Relaxed structures: Pnnm CrB4(100) on I41/amd MoB(001)

5 cells of CrB4(100) on 8 of MoB(001), with [01-1] along [010]; the film is strained by +2.2% and −2.1% in the plane and +0.1% along its normal. The learned potential PET-MAD placed the film on the substrate, for up to three pairs of terminations. DFT then relaxed up to 6 Å on each side of the interface, with the rest of the substrate held and the rest of the film rigid, and the same atoms of each slab alone.

The strained slab of Pnnm CrB4(100) alone (100 B and 25 Cr atoms), relaxed in r2SCAN+rVV10:
125
Lattice="6.2301 0 0 0 12.4602 0 0 0 24" pbc="T T F"
B 1.538 0.814 6.74
B 1.339 2.471 6.697
B 2.785 3.306 6.74
B 2.585 4.963 6.697
B 4.03 5.798 6.74
B 3.831 7.455 6.697
B 5.277 8.29 6.74
B 5.077 9.947 6.697
B 0.292 10.782 6.74
B 0.093 12.439 6.697
B 4.461 0.91 6.997
B 5.708 3.402 6.997
B 0.724 5.894 6.997
B 1.969 8.386 6.997
B 3.216 10.878 6.997
B 2.999 0.083 7.199
B 4.245 2.575 7.199
B 5.491 5.067 7.199
B 0.507 7.559 7.199
B 1.753 10.051 7.199
Cr 6.144 1.626 7.885
Cr 1.16 4.118 7.885
Cr 2.406 6.61 7.885
Cr 3.652 9.102 7.885
Cr 4.898 11.594 7.885
B 1.792 0.688 8.714
B 3.038 3.179 8.714
B 4.284 5.672 8.714
B 5.53 8.164 8.714
B 0.546 10.656 8.714
B 4.555 2.422 9.022
B 5.801 4.914 9.022
B 0.817 7.406 9.022
B 2.063 9.898 9.022
B 3.309 12.39 9.022
B 1.468 2.407 9.249
B 2.714 4.899 9.249
B 3.96 7.391 9.249
B 5.206 9.883 9.249
B 0.222 12.376 9.249
B 4.889 0.696 9.546
B 6.135 3.188 9.545
B 1.151 5.68 9.545
B 2.397 8.172 9.545
B 3.643 10.664 9.545
Cr 3.053 1.615 10.295
Cr 4.299 4.107 10.295
Cr 5.545 6.599 10.295
Cr 0.561 9.091 10.295
Cr 1.807 11.584 10.295
B 6.192 0.043 11.085
B 1.208 2.535 11.085
B 2.454 5.027 11.085
B 3.7 7.519 11.085
B 4.946 10.011 11.085
B 4.643 0.825 11.358
B 5.889 3.317 11.358
B 0.905 5.809 11.358
B 2.151 8.301 11.358
B 3.397 10.793 11.358
B 1.528 0.824 11.624
B 2.774 3.317 11.624
B 4.02 5.809 11.624
B 5.266 8.3 11.624
B 0.282 10.793 11.624
B 3.077 0.042 11.897
B 4.323 2.534 11.897
B 5.569 5.026 11.897
B 0.585 7.518 11.897
B 1.831 10.01 11.897
Cr 6.164 1.615 12.668
Cr 1.18 4.107 12.668
Cr 2.426 6.599 12.668
Cr 3.672 9.091 12.668
Cr 4.918 11.584 12.668
B 1.749 0.709 13.447
B 2.995 3.201 13.447
B 4.241 5.693 13.447
B 5.487 8.185 13.447
B 0.503 10.677 13.447
B 4.558 2.419 13.701
B 5.804 4.911 13.701
B 0.82 7.403 13.701
B 2.066 9.895 13.701
B 3.312 12.387 13.701
B 1.425 2.43 14.038
B 2.671 4.922 14.038
B 3.917 7.414 14.038
B 5.163 9.906 14.038
B 0.179 12.398 14.038
B 4.857 0.712 14.18
B 6.104 3.204 14.18
B 1.119 5.696 14.18
B 2.365 8.188 14.18
B 3.611 10.68 14.18
Cr 3.072 1.605 14.991
Cr 4.319 4.097 14.991
Cr 5.564 6.589 14.991
Cr 0.581 9.081 14.991
Cr 1.827 11.573 14.991
B 1.319 2.479 15.93
B 2.565 4.971 15.93
B 3.811 7.463 15.93
B 5.057 9.955 15.93
B 0.073 12.447 15.93
B 4.677 0.801 16.149
B 5.923 3.293 16.149
B 0.939 5.785 16.149
B 2.185 8.277 16.149
B 3.431 10.769 16.149
B 1.602 0.78 16.391
B 2.848 3.272 16.391
B 4.094 5.764 16.391
B 5.34 8.256 16.391
B 0.356 10.748 16.391
B 4.415 2.49 16.474
B 5.661 4.982 16.474
B 0.677 7.474 16.474
B 1.923 9.966 16.474
B 3.169 12.458 16.474
Cr 6.181 1.605 17.318
Cr 1.197 4.097 17.318
Cr 2.443 6.589 17.318
Cr 3.689 9.081 17.318
Cr 4.935 11.573 17.318
